Relaxed structures from a DFT study of C on O's site in a stack of monoclinic HfO2(010) between TiN(001) electrodes with 7.5 more O per nm²

They can include metastable forms and reference structures, such as a clean host or a free molecule. Learned potentials proposed many of the starting structures, and made any amorphous part.

A periodic cell (CHf56N60O127Ti60), relaxed in r2SCAN:
304
Lattice="10.59 0 0 3.6134 10.0883 0 0.1705 -0.6816 30.7804" pbc="T T T"
Ti 1.615 4.211 0.043
Ti 3.929 5.943 0.068
Ti 12.793 8.465 0.053
Ti 3.322 1.688 0.171
N 10.132 4.766 0.215
N 8.332 7.221 0.177
N 1.258 2.14 0.337
N 7.657 3.049 0.327
N 3.63 3.826 0.305
N 5.991 5.421 0.257
N 12.475 6.351 0.273
N 4.297 7.966 0.345
N 10.742 8.866 0.264
N 9.591 0.371 0.351
N 5.343 1.387 0.372
N 6.612 9.698 0.378
Ti 10.068 4.693 2.138
Ti 8.357 7.197 2.117
Ti 7.74 2.976 2.243
Ti 9.496 0.459 2.32
N 7.432 0.884 2.274
Ti 5.387 1.304 2.34
Ti 1.219 2.136 2.341
N 12.139 4.25 2.282
N 8.065 5.108 2.295
Ti 6.023 5.506 2.282
N 3.944 5.925 2.305
Ti 12.451 6.354 2.313
N 12.792 8.439 2.333
Ti 10.69 8.874 2.293
N 0.967 0.023 2.388
N 3.311 1.712 2.379
N 9.782 2.578 2.394
N 5.685 3.402 2.391
Ti 3.657 3.821 2.373
N 10.396 6.766 2.371
N 6.334 7.588 2.401
Ti 4.299 8.015 2.355
N 8.675 9.275 2.393
Ti 6.645 9.661 2.363
Ti 12.127 4.247 4.435
N 6.019 5.49 4.449
Ti 0.94 0.038 4.524
N 9.482 0.46 4.465
Ti 7.441 0.869 4.486
N 5.377 1.298 4.494
Ti 3.314 1.737 4.51
N 1.254 2.149 4.473
Ti 9.788 2.595 4.461
N 7.744 2.991 4.478
Ti 5.704 3.425 4.492
N 3.622 3.828 4.463
N 10.102 4.666 4.457
Ti 8.078 5.081 4.474
Ti 3.947 5.913 4.469
N 12.459 6.347 4.467
Ti 10.395 6.765 4.462
N 8.378 7.175 4.493
Ti 6.356 7.572 4.548
N 4.258 8.018 4.471
Ti 12.755 8.438 4.451
N 10.735 8.853 4.461
Ti 8.709 9.242 4.514
N 6.631 9.695 4.53
N 0.967 0.028 6.626
Ti 9.452 0.451 6.566
Ti 5.406 1.308 6.625
Ti 1.203 2.194 6.601
N 9.793 2.575 6.586
Ti 7.791 2.99 6.645
N 5.697 3.401 6.612
Ti 3.586 3.864 6.559
N 12.137 4.26 6.561
N 8.089 5.067 6.561
Ti 6.018 5.47 6.567
N 3.928 5.926 6.625
Ti 12.441 6.337 6.626
N 10.426 6.723 6.649
Ti 4.202 7.998 6.597
N 12.784 8.433 6.561
Ti 10.735 8.858 6.626
Ti 6.685 9.692 6.598
N 7.436 0.887 6.689
N 3.303 1.728 6.657
Ti 8.426 7.115 6.689
N 6.333 7.581 6.681
N 8.681 9.28 6.673
Ti 10.131 4.639 6.809
Ti 0.865 0.029 8.624
N 9.535 0.383 8.631
N 5.295 1.393 8.601
N 1.217 2.087 8.64
N 3.579 3.923 8.591
N 6.03 5.473 8.648
N 4.223 8.002 8.607
N 10.76 8.795 8.607
N 7.767 2.998 8.685
N 12.479 6.422 8.702
N 8.374 7.111 8.702
Ti 6.35 7.392 8.704
Ti 3.325 1.895 8.782
N 10.185 4.608 8.794
Ti 3.875 5.935 8.85
Ti 5.721 3.415 8.894
N 6.701 9.726 8.891
Ti 7.506 0.905 8.985
Ti 8.871 9.351 9.19
Ti 10.482 6.77 9.255
Ti 12.794 8.415 9.254
Ti 9.727 2.554 9.463
Ti 1.62 3.98 9.498
Ti 8.112 5.042 9.574
C 6.07 9.587 10.139
O 6.397 0.305 10.413
O 2.956 2.711 10.544
O 8.631 1.281 10.645
O 6.079 8.152 10.619
O 5.728 3.334 10.689
O 10.987 2.995 10.847
O 9.449 6.123 10.838
O 11.406 7.788 10.797
O 3.998 5.936 10.851
O 8.668 3.744 10.981
O 12.124 5.174 11.03
O 6.948 5.659 11.011
O 8.615 8.539 10.95
O 13.705 8.553 10.999
O 2.986 0.178 11.218
Hf 10.363 4.667 11.957
Hf 5.227 4.775 11.972
Hf 4.782 9.2 12.017
Hf 10.252 9.178 11.985
Hf 12.91 6.83 12.071
Hf 7.633 7.117 12.179
Hf 2.858 1.964 12.355
Hf 8.228 2.151 12.379
O 1.13 0.912 12.857
O 6.666 0.915 12.946
O 4.364 3.292 13.219
O 11.366 5.943 13.254
O 6.095 6.035 13.283
O 9.671 3.336 13.417
O 8.718 5.807 13.448
O 3.651 8.253 13.444
O 8.99 8.347 13.443
O 11.632 8.411 13.385
O 6.288 8.465 13.352
O 1.757 3.253 13.507
O 6.991 3.421 13.451
O 3.448 5.721 13.461
O 3.955 0.872 13.717
O 9.213 0.904 13.716
Hf 5.633 2.001 14.382
Hf 10.907 1.995 14.466
Hf 4.885 7.005 14.546
Hf 10.218 7.008 14.506
Hf 3.026 4.224 14.867
Hf 8.308 4.275 14.886
Hf 7.554 9.295 14.892
Hf 12.831 9.281 14.868
O 0.379 0.232 15.512
O 5.661 0.267 15.533
O 4.701 5.307 15.648
O 9.99 5.329 15.65
O 4.245 2.85 15.933
O 6.899 2.867 15.938
O 6.121 7.928 15.939
O 11.417 7.924 15.945
O 1.591 2.853 15.989
O 9.537 2.867 15.982
O 3.459 7.898 16.039
O 8.758 7.903 16.026
O 7.364 5.37 16.281
O 12.666 5.351 16.26
O 3.009 0.261 16.369
O 8.308 0.259 16.364
Hf 5.7 4.239 17.046
Hf 10.176 9.306 17.041
Hf 10.988 4.249 17.054
Hf 4.88 9.298 17.054
Hf 2.997 1.989 17.473
Hf 8.292 1.984 17.479
Hf 7.48 7.04 17.498
Hf 12.771 7.028 17.494
O 1.263 0.937 18.136
O 6.559 0.939 18.139
O 5.767 5.964 18.183
O 11.065 5.965 18.185
O 4.43 3.362 18.492
O 9.725 3.366 18.511
O 3.613 8.417 18.544
O 8.909 8.424 18.536
O 1.785 3.379 18.605
O 7.081 3.381 18.594
O 6.257 8.423 18.585
O 11.554 8.419 18.589
O 3.118 5.954 18.931
O 8.413 5.96 18.931
O 3.909 0.936 18.974
O 9.208 0.929 18.969
Hf 5.649 1.982 19.642
Hf 10.943 1.98 19.642
Hf 4.831 7.025 19.641
Hf 10.127 7.033 19.643
Hf 3.064 4.239 20.077
Hf 8.358 4.243 20.077
Hf 7.535 9.29 20.075
Hf 12.828 9.286 20.081
O 10.95 0.249 20.743
O 5.652 0.256 20.746
O 4.78 5.311 20.779
O 10.075 5.311 20.774
O 1.637 2.845 21.116
O 6.927 2.855 21.115
O 6.109 7.89 21.102
O 11.404 7.889 21.11
O 9.575 2.848 21.163
O 4.283 2.853 21.168
O 3.464 7.903 21.213
O 8.759 7.905 21.193
O 7.421 5.314 21.521
O 12.723 5.306 21.519
O 3.003 0.244 21.559
O 8.291 0.25 21.553
Hf 5.725 4.245 22.229
Hf 11.015 4.231 22.216
Hf 4.895 9.278 22.245
Hf 10.187 9.284 22.247
Hf 3.026 1.959 22.666
Hf 8.312 1.961 22.672
Hf 7.501 7.034 22.672
Hf 12.798 7.015 22.679
O 1.296 0.902 23.364
O 6.584 0.904 23.386
O 11.137 5.898 23.432
O 5.839 5.915 23.459
O 4.458 3.36 23.681
O 9.745 3.361 23.664
O 6.292 8.417 23.724
O 8.935 8.412 23.734
O 11.582 8.4 23.738
O 1.794 3.34 23.753
O 7.081 3.342 23.761
O 3.643 8.412 23.771
O 8.522 5.933 24.027
O 9.225 0.906 24.135
O 3.218 5.938 24.061
O 3.938 0.931 24.158
Hf 10.939 1.976 24.83
Hf 4.873 7.046 24.849
Hf 10.168 7.014 24.814
Hf 5.647 1.983 24.869
Hf 3.027 4.227 25.175
Hf 8.299 4.266 25.181
Hf 7.497 9.305 25.312
Hf 12.818 9.275 25.308
O 10.79 0.347 26.047
O 5.516 0.328 26.118
O 9.524 2.96 26.223
O 11.451 7.898 26.226
O 6.092 8.018 26.209
O 1.61 2.807 26.324
O 6.889 2.878 26.328
O 4.281 3.014 26.282
O 9.806 5.497 26.264
O 4.482 5.554 26.295
O 8.787 7.939 26.306
O 12.45 5.265 26.406
O 7.185 5.355 26.429
O 3.505 7.974 26.453
O 8.107 0.29 26.675
O 2.841 0.378 26.684
Hf 10.222 9.123 27.328
Hf 4.934 9.301 27.372
Hf 10.975 4.163 27.533
Hf 5.698 4.426 27.619
Hf 8.311 2.063 27.679
Hf 2.824 6.44 27.743
Hf 3.17 2.106 27.803
Hf 8.302 6.502 27.768
O 10.03 2.618 28.605
O 4.943 2.797 28.709
O 11.677 5.692 28.663
O 6.606 5.925 28.745
O 9.969 7.485 28.75
O 1.934 3.28 28.914
O 7.264 3.391 28.922
O 9.254 5.036 28.869
O 4.066 5.332 28.899
O 7.698 8.131 28.932
O 0.622 0.335 28.973
O 6.35 -0.163 29.124
O 13.045 7.909 29.055
O 5.27 8.214 29.057
O 3.351 0.742 29.206
O 8.566 0.76 29.215
Ti 10.208 1.453 30.097
Ti 10.594 6.129 30.156
Ti 6.44 7.121 30.26
Ti 8.926 8.604 30.25
Ti 8.217 4.313 30.442
Ti 5.797 2.789 30.459
Ti 4.807 9.331 30.566
Ti 7.537 0.253 30.691

A periodic cell (CHf56N60O127Ti60), relaxed in r2SCAN:
304
Lattice="10.59 0 0 3.6134 10.0883 0 0.1705 -0.6816 30.7804" pbc="T T T"
Ti 1.582 4.237 0.04
Ti 12.752 8.491 0.048
Ti 3.896 5.969 0.063
Ti 3.294 1.726 0.173
N 10.095 4.832 0.218
N 5.956 5.487 0.249
N 8.293 7.237 0.17
N 1.228 2.159 0.332
N 7.574 3.098 0.341
N 3.594 3.849 0.306
N 12.434 6.379 0.27
N 10.711 8.895 0.268
N 9.589 0.372 0.35
N 5.308 1.422 0.371
N 4.271 7.983 0.35
N 6.582 9.701 0.373
Ti 10.025 4.722 2.137
Ti 8.324 7.226 2.113
Ti 7.698 3.012 2.24
Ti 9.463 0.493 2.308
N 7.395 0.916 2.266
Ti 1.184 2.17 2.335
N 12.099 4.28 2.276
N 8.022 5.144 2.303
Ti 5.981 5.536 2.294
N 3.904 5.952 2.308
Ti 12.412 6.38 2.314
N 12.753 8.467 2.337
Ti 10.66 8.906 2.288
Ti 6.603 9.685 2.344
N 0.933 0.048 2.396
Ti 5.342 1.335 2.353
N 3.271 1.737 2.38
N 9.74 2.614 2.394
N 5.639 3.444 2.4
Ti 3.616 3.864 2.376
N 10.352 6.802 2.383
N 6.299 7.616 2.412
Ti 4.248 8.037 2.371
N 8.637 9.302 2.397
Ti 12.08 4.288 4.431
N 10.057 4.704 4.45
Ti 0.914 0.063 4.521
N 9.443 0.492 4.463
Ti 7.393 0.907 4.48
N 5.337 1.329 4.494
Ti 3.276 1.763 4.51
N 1.209 2.179 4.466
Ti 9.742 2.636 4.459
N 7.698 3.029 4.485
Ti 5.662 3.454 4.496
N 3.579 3.853 4.476
Ti 8.035 5.118 4.484
N 5.976 5.527 4.478
Ti 3.903 5.945 4.471
N 12.416 6.384 4.47
Ti 10.357 6.79 4.463
N 8.334 7.206 4.509
Ti 6.314 7.605 4.534
N 4.223 8.051 4.49
Ti 12.72 8.469 4.461
N 10.692 8.885 4.468
Ti 8.657 9.267 4.513
N 6.592 9.723 4.536
N 12.088 4.305 6.54
N 0.926 0.069 6.63
Ti 9.397 0.496 6.561
Ti 5.369 1.332 6.619
N 3.254 1.753 6.637
Ti 1.153 2.261 6.59
N 9.738 2.622 6.569
N 5.646 3.439 6.621
Ti 3.546 3.911 6.585
N 8.039 5.106 6.58
Ti 5.972 5.521 6.629
N 3.89 5.958 6.645
N 10.374 6.761 6.647
Ti 4.181 8.022 6.611
N 12.746 8.477 6.566
Ti 10.699 8.89 6.644
N 7.394 0.917 6.685
Ti 7.738 3.025 6.659
Ti 12.405 6.374 6.652
N 6.289 7.612 6.685
N 8.644 9.301 6.664
Ti 6.649 9.699 6.657
Ti 10.08 4.684 6.849
Ti 8.366 7.155 6.766
Ti 0.799 0.124 8.63
N 9.486 0.434 8.619
N 5.275 1.397 8.597
N 1.103 2.2 8.586
N 3.541 3.926 8.6
N 4.206 8.033 8.633
N 10.71 8.828 8.619
Ti 3.248 1.783 8.75
N 7.705 3.02 8.699
N 5.968 5.519 8.693
N 12.444 6.513 8.68
N 8.328 7.138 8.731
N 10.097 4.671 8.794
N 6.727 9.685 8.818
Ti 5.627 3.415 8.922
Ti 3.856 5.945 8.874
Ti 6.253 7.52 8.926
Ti 7.438 0.934 9.016
Ti 8.826 9.349 9.239
Ti 10.458 6.762 9.293
Ti 12.772 8.438 9.261
Ti 9.685 2.58 9.475
Ti 1.669 3.874 9.601
Ti 8.05 5.02 9.58
C 2.417 0.154 9.928
O 6.338 0.318 10.445
O 8.577 1.252 10.634
O 2.903 2.71 10.575
O 5.607 3.289 10.697
O 3.934 5.884 10.844
O 6.041 7.734 10.825
O 11.408 7.809 10.799
O 10.967 2.975 10.87
O 9.402 6.134 10.87
O 8.7 3.689 10.957
O 12.049 5.225 10.981
O 8.599 8.538 10.972
O 13.731 8.561 10.971
O 3.027 0.169 11.142
O 6.992 5.436 11.095
Hf 4.928 9.115 11.889
Hf 10.345 4.675 11.971
Hf 5.2 4.768 11.991
Hf 10.253 9.16 12.002
Hf 12.928 6.848 12.082
Hf 7.628 7.047 12.145
Hf 2.924 1.932 12.394
Hf 8.287 2.11 12.396
O 1.255 0.834 12.882
O 6.734 0.872 12.974
O 4.417 3.266 13.254
O 11.413 5.913 13.262
O 6.134 5.978 13.312
O 9.73 3.298 13.422
O 3.489 5.692 13.439
O 8.775 5.737 13.45
O 3.719 8.225 13.38
O 9.022 8.283 13.439
O 6.349 8.436 13.373
O 11.675 8.382 13.373
O 1.816 3.225 13.507
O 7.057 3.357 13.471
O 4.048 0.815 13.687
O 9.295 0.861 13.691
Hf 10.978 1.944 14.438
Hf 5.692 1.968 14.397
Hf 4.932 7.003 14.526
Hf 10.254 6.968 14.509
Hf 12.889 9.248 14.85
Hf 3.075 4.206 14.872
Hf 8.36 4.237 14.893
Hf 7.6 9.251 14.888
O 0.42 0.202 15.518
O 5.705 0.234 15.54
O 4.737 5.293 15.648
O 10.03 5.301 15.664
O 4.292 2.824 15.935
O 6.163 7.899 15.946
O 11.461 7.894 15.938
O 1.641 2.825 15.983
O 6.941 2.836 15.955
O 9.588 2.83 15.982
O 3.499 7.869 16.019
O 8.801 7.87 16.027
O 8.353 0.231 16.345
O 7.406 5.339 16.285
O 12.704 5.325 16.259
O 3.049 0.238 16.354
Hf 5.739 4.222 17.04
Hf 4.924 9.273 17.048
Hf 10.225 9.276 17.035
Hf 11.032 4.212 17.05
Hf 3.04 1.962 17.466
Hf 8.337 1.955 17.47
Hf 7.521 7.011 17.496
Hf 12.811 7.002 17.484
O 1.311 0.909 18.137
O 6.609 0.906 18.141
O 5.81 5.938 18.187
O 11.11 5.935 18.186
O 4.472 3.34 18.491
O 9.766 3.34 18.511
O 3.653 8.391 18.534
O 8.951 8.398 18.534
O 1.828 3.351 18.602
O 7.123 3.352 18.595
O 6.3 8.398 18.586
O 11.598 8.391 18.586
O 3.16 5.93 18.926
O 8.456 5.934 18.93
O 3.956 0.909 18.965
O 9.254 0.901 18.963
Hf 5.693 1.959 19.631
Hf 10.985 1.955 19.636
Hf 4.871 7.003 19.636
Hf 10.168 7.006 19.636
Hf 3.102 4.219 20.071
Hf 8.396 4.217 20.072
Hf 7.575 9.268 20.07
Hf 12.868 9.263 20.075
O 0.399 0.226 20.739
O 5.691 0.236 20.744
O 4.814 5.292 20.778
O 10.11 5.289 20.775
O 1.673 2.825 21.115
O 6.964 2.832 21.115
O 6.145 7.87 21.101
O 11.44 7.869 21.109
O 4.321 2.831 21.163
O 9.613 2.824 21.161
O 3.501 7.882 21.21
O 8.796 7.884 21.19
O 7.456 5.291 21.517
O 12.758 5.286 21.517
O 3.039 0.225 21.554
O 8.331 0.228 21.552
Hf 5.758 4.224 22.221
Hf 11.049 4.212 22.211
Hf 4.93 9.259 22.24
Hf 10.222 9.265 22.24
Hf 3.056 1.943 22.656
Hf 8.344 1.942 22.666
Hf 7.534 7.016 22.661
Hf 12.829 6.999 22.672
O 1.325 0.886 23.359
O 6.616 0.887 23.38
O 11.171 5.88 23.431
O 5.872 5.896 23.454
O 4.485 3.347 23.676
O 9.773 3.344 23.661
O 6.326 8.399 23.72
O 8.969 8.397 23.729
O 11.616 8.383 23.743
O 1.823 3.32 23.754
O 7.11 3.322 23.758
O 3.675 8.396 23.769
O 8.557 5.92 24.021
O 3.97 0.916 24.15
O 9.251 0.891 24.141
O 3.25 5.923 24.055
Hf 10.967 1.958 24.824
Hf 4.905 7.026 24.838
Hf 10.202 7 24.81
Hf 5.674 1.969 24.856
Hf 3.051 4.217 25.169
Hf 8.324 4.255 25.171
Hf 7.535 9.292 25.298
Hf 12.85 9.262 25.31
O 10.834 0.326 26.038
O 5.56 0.312 26.103
O 9.538 2.945 26.222
O 11.486 7.882 26.235
O 6.134 7.995 26.202
O 1.623 2.793 26.328
O 6.898 2.869 26.327
O 4.297 3 26.277
O 4.499 5.543 26.287
O 9.823 5.487 26.259
O 8.821 7.932 26.298
O 12.469 5.25 26.404
O 7.199 5.34 26.414
O 3.539 7.962 26.451
O 8.151 0.277 26.698
O 2.883 0.365 26.677
Hf 10.251 9.114 27.332
Hf 4.982 9.275 27.352
Hf 10.982 4.156 27.524
Hf 5.702 4.413 27.6
Hf 8.307 2.068 27.68
Hf 2.814 6.45 27.738
Hf 8.299 6.503 27.748
Hf 3.169 2.106 27.797
O 10.026 2.622 28.612
O 4.926 2.807 28.714
O 11.664 5.695 28.652
O 6.599 5.92 28.722
O 9.954 7.488 28.747
O 0.62 0.303 28.944
O 1.926 3.283 28.912
O 7.252 3.403 28.916
O 9.24 5.043 28.86
O 4.05 5.347 28.9
O 7.674 8.129 28.913
O 13.006 7.92 29.049
O 5.252 8.182 29.049
O 6.314 -0.159 29.119
O 3.313 0.747 29.21
O 8.525 0.795 29.249
Ti 10.238 1.397 30.041
Ti 10.581 6.121 30.148
Ti 8.891 8.605 30.221
Ti 6.424 7.07 30.259
Ti 8.191 4.343 30.431
Ti 5.763 2.826 30.469
Ti 4.814 9.282 30.561
Ti 7.472 0.29 30.708

A periodic cell (CHf56N60O127Ti60), relaxed in r2SCAN:
304
Lattice="10.59 0 0 3.6134 10.0883 0 0.1705 -0.6816 30.7804" pbc="T T T"
Ti 1.565 4.236 0.044
Ti 3.88 5.969 0.066
Ti 12.736 8.489 0.051
Ti 3.279 1.72 0.175
N 10.081 4.832 0.222
N 5.94 5.489 0.247
N 8.28 7.233 0.171
N 9.58 0.367 0.348
N 1.214 2.155 0.333
N 7.552 3.098 0.344
N 3.579 3.845 0.309
N 12.417 6.376 0.27
N 10.695 8.895 0.27
N 5.291 1.414 0.371
N 4.255 7.981 0.351
N 6.567 9.696 0.373
Ti 10.009 4.717 2.143
Ti 8.309 7.225 2.115
Ti 7.681 3.01 2.241
Ti 9.444 0.493 2.306
N 7.379 0.913 2.266
Ti 1.168 2.165 2.337
N 12.083 4.276 2.278
N 8.006 5.142 2.303
Ti 5.966 5.537 2.299
N 3.886 5.949 2.309
Ti 12.393 6.378 2.321
N 12.735 8.464 2.339
Ti 10.646 8.903 2.294
Ti 6.585 9.677 2.345
N 0.918 0.045 2.398
Ti 5.322 1.329 2.355
N 3.254 1.733 2.382
N 9.723 2.612 2.395
N 5.619 3.44 2.398
Ti 3.6 3.862 2.372
N 10.337 6.8 2.387
N 6.282 7.614 2.413
Ti 4.229 8.034 2.377
N 8.619 9.3 2.4
Ti 12.063 4.275 4.434
Ti 0.889 0.066 4.512
N 9.427 0.49 4.457
Ti 7.374 0.902 4.477
N 5.319 1.323 4.494
Ti 3.25 1.758 4.509
N 1.19 2.169 4.477
Ti 9.729 2.618 4.461
N 7.68 3.026 4.482
Ti 5.64 3.454 4.496
N 3.559 3.848 4.476
N 10.041 4.699 4.455
Ti 8.019 5.121 4.484
N 5.957 5.525 4.474
Ti 3.885 5.936 4.467
N 12.399 6.38 4.471
Ti 10.341 6.793 4.467
N 8.316 7.204 4.51
Ti 6.295 7.604 4.538
N 4.206 8.049 4.494
Ti 12.705 8.478 4.463
N 10.672 8.885 4.473
Ti 8.638 9.262 4.519
N 6.569 9.721 4.547
N 12.071 4.292 6.546
Ti 9.394 0.497 6.589
Ti 5.342 1.328 6.618
N 3.233 1.749 6.635
Ti 1.136 2.219 6.619
N 9.72 2.624 6.573
Ti 7.718 3.029 6.641
N 5.625 3.436 6.616
Ti 3.519 3.902 6.586
N 8.02 5.104 6.575
Ti 5.95 5.516 6.61
N 3.871 5.952 6.633
Ti 12.392 6.366 6.636
N 10.361 6.759 6.645
Ti 4.169 8.037 6.612
N 12.73 8.479 6.602
Ti 10.678 8.889 6.635
N 0.904 0.049 6.683
N 7.368 0.918 6.665
N 6.278 7.606 6.685
N 8.626 9.301 6.666
Ti 6.598 9.712 6.688
Ti 10.068 4.68 6.828
Ti 8.351 7.153 6.768
N 9.404 0.511 8.555
N 5.254 1.406 8.596
N 1.085 2.168 8.613
N 3.521 3.927 8.6
N 4.222 7.965 8.598
N 10.696 8.804 8.63
Ti 3.24 1.799 8.744
N 7.684 3.043 8.688
N 5.953 5.511 8.695
N 12.43 6.499 8.666
N 8.306 7.116 8.73
N 10.084 4.681 8.787
N 6.717 9.691 8.819
Ti 0.75 0.035 8.873
Ti 5.61 3.435 8.905
Ti 3.817 5.961 8.875
Ti 6.256 7.483 8.905
Ti 7.418 0.971 9.008
Ti 12.743 8.511 9.151
Ti 8.834 9.344 9.238
Ti 10.505 6.736 9.273
Ti 9.655 2.582 9.444
Ti 1.639 3.856 9.596
Ti 8.038 5.029 9.55
C 2.511 0.223 9.945
O 6.332 0.326 10.442
O 14.03 9.284 10.547
O 8.538 1.296 10.613
O 2.881 2.759 10.596
O 5.583 3.319 10.689
O 6.068 7.769 10.81
O 11.677 7.952 10.832
O 10.938 2.979 10.865
O 3.889 5.979 10.867
O 9.467 6.194 10.892
O 8.683 3.719 10.954
O 12.013 5.249 10.975
O 8.642 8.536 10.973
O 7.001 5.468 11.081
O 3.135 0.205 11.16
Hf 4.983 9.2 11.83
Hf 10.317 4.668 11.954
Hf 5.191 4.811 11.954
Hf 10.301 9.163 11.982
Hf 7.642 7.07 12.14
Hf 12.856 6.752 12.188
Hf 2.989 1.967 12.404
Hf 8.317 2.111 12.392
O 1.336 0.862 12.912
O 6.776 0.851 12.98
O 3.707 8.192 13.169
O 4.468 3.291 13.256
O 11.415 5.849 13.308
O 6.137 5.976 13.296
O 9.755 3.298 13.428
O 9.049 8.296 13.432
O 11.678 8.322 13.413
O 6.374 8.432 13.394
O 1.863 3.241 13.522
O 7.098 3.338 13.484
O 3.503 5.68 13.468
O 8.78 5.743 13.456
O 4.093 0.828 13.7
O 9.342 0.849 13.659
Hf 5.729 1.967 14.401
Hf 11.019 1.953 14.428
Hf 4.937 7.035 14.474
Hf 10.244 6.978 14.528
Hf 3.113 4.2 14.898
Hf 8.382 4.234 14.9
Hf 7.619 9.255 14.884
Hf 12.884 9.274 14.854
O 0.438 0.193 15.497
O 5.732 0.234 15.55
O 4.771 5.318 15.64
O 10.043 5.303 15.679
O 4.324 2.826 15.944
O 3.493 7.873 15.948
O 6.164 7.895 15.941
O 1.665 2.822 15.989
O 6.964 2.839 15.964
O 9.612 2.826 15.984
O 8.81 7.867 16.021
O 11.46 7.897 15.959
O 8.368 0.239 16.335
O 2.135 5.322 16.268
O 7.428 5.338 16.291
O 3.067 0.239 16.352
Hf 5.755 4.233 17.036
Hf 4.941 9.274 17.034
Hf 10.234 9.278 17.047
Hf 11.051 4.211 17.054
Hf 3.059 1.96 17.472
Hf 8.354 1.966 17.475
Hf 7.528 7.012 17.495
Hf 12.823 7.005 17.474
O 1.327 0.907 18.131
O 6.633 0.908 18.149
O 5.826 5.94 18.193
O 11.131 5.937 18.188
O 4.487 3.343 18.492
O 9.782 3.343 18.513
O 3.664 8.384 18.499
O 8.961 8.398 18.53
O 1.843 3.348 18.604
O 7.139 3.355 18.597
O 6.31 8.402 18.585
O 11.612 8.394 18.59
O 3.172 5.934 18.923
O 8.47 5.937 18.93
O 3.973 0.908 18.965
O 9.272 0.9 18.956
Hf 5.706 1.963 19.634
Hf 11 1.954 19.636
Hf 4.879 7.007 19.633
Hf 10.181 7.006 19.637
Hf 3.115 4.223 20.071
Hf 8.408 4.221 20.076
Hf 7.585 9.268 20.073
Hf 12.876 9.265 20.076
O 0.413 0.222 20.731
O 5.7 0.236 20.745
O 4.826 5.296 20.776
O 10.122 5.29 20.775
O 1.684 2.826 21.115
O 6.974 2.834 21.116
O 6.154 7.871 21.1
O 11.449 7.87 21.111
O 4.331 2.834 21.163
O 9.625 2.822 21.159
O 3.508 7.883 21.201
O 8.805 7.884 21.189
O 8.342 0.229 21.548
O 7.465 5.293 21.518
O 12.768 5.287 21.516
O 3.048 0.227 21.553
Hf 5.767 4.225 22.223
Hf 11.059 4.21 22.214
Hf 4.94 9.258 22.242
Hf 10.231 9.265 22.242
Hf 3.064 1.945 22.657
Hf 8.353 1.944 22.667
Hf 7.542 7.017 22.663
Hf 12.837 7 22.672
O 1.331 0.888 23.355
O 6.625 0.887 23.379
O 11.178 5.881 23.43
O 5.879 5.898 23.453
O 4.491 3.347 23.676
O 9.78 3.344 23.66
O 6.333 8.4 23.719
O 8.977 8.396 23.728
O 11.623 8.383 23.744
O 1.83 3.32 23.754
O 7.117 3.322 23.758
O 3.682 8.393 23.764
O 8.564 5.918 24.02
O 3.978 0.914 24.148
O 9.258 0.889 24.14
O 3.255 5.922 24.054
Hf 10.972 1.957 24.826
Hf 4.91 7.024 24.841
Hf 10.208 6.998 24.812
Hf 5.679 1.968 24.857
Hf 3.055 4.218 25.173
Hf 8.328 4.255 25.174
Hf 7.541 9.292 25.3
Hf 12.855 9.262 25.314
O 10.843 0.321 26.034
O 5.567 0.309 26.1
O 9.54 2.941 26.221
O 11.491 7.878 26.238
O 6.14 7.992 26.202
O 1.624 2.792 26.328
O 6.899 2.869 26.326
O 4.298 2.995 26.277
O 4.503 5.539 26.283
O 9.825 5.485 26.258
O 8.825 7.931 26.298
O 12.47 5.248 26.406
O 7.2 5.339 26.413
O 3.543 7.96 26.451
O 8.155 0.275 26.7
O 2.889 0.364 26.676
Hf 10.254 9.111 27.336
Hf 4.99 9.272 27.354
Hf 10.981 4.153 27.528
Hf 5.7 4.41 27.603
Hf 8.305 2.068 27.683
Hf 2.808 6.453 27.742
Hf 3.166 2.107 27.801
Hf 8.294 6.505 27.75
O 10.022 2.619 28.612
O 4.919 2.808 28.718
O 11.657 5.694 28.652
O 6.593 5.918 28.721
O 9.947 7.487 28.747
O 0.611 0.294 28.94
O 1.919 3.282 28.914
O 7.248 3.403 28.915
O 9.234 5.041 28.859
O 4.041 5.346 28.901
O 7.664 8.128 28.912
O 5.24 8.171 29.047
O 6.303 -0.159 29.117
O 12.989 7.919 29.05
O 3.299 0.744 29.21
O 8.512 0.798 29.253
Ti 10.233 1.385 30.039
Ti 10.571 6.117 30.151
Ti 8.879 8.604 30.222
Ti 6.411 7.062 30.262
Ti 8.181 4.343 30.433
Ti 5.751 2.828 30.477
Ti 4.8 9.27 30.561
Ti 7.455 0.289 30.712
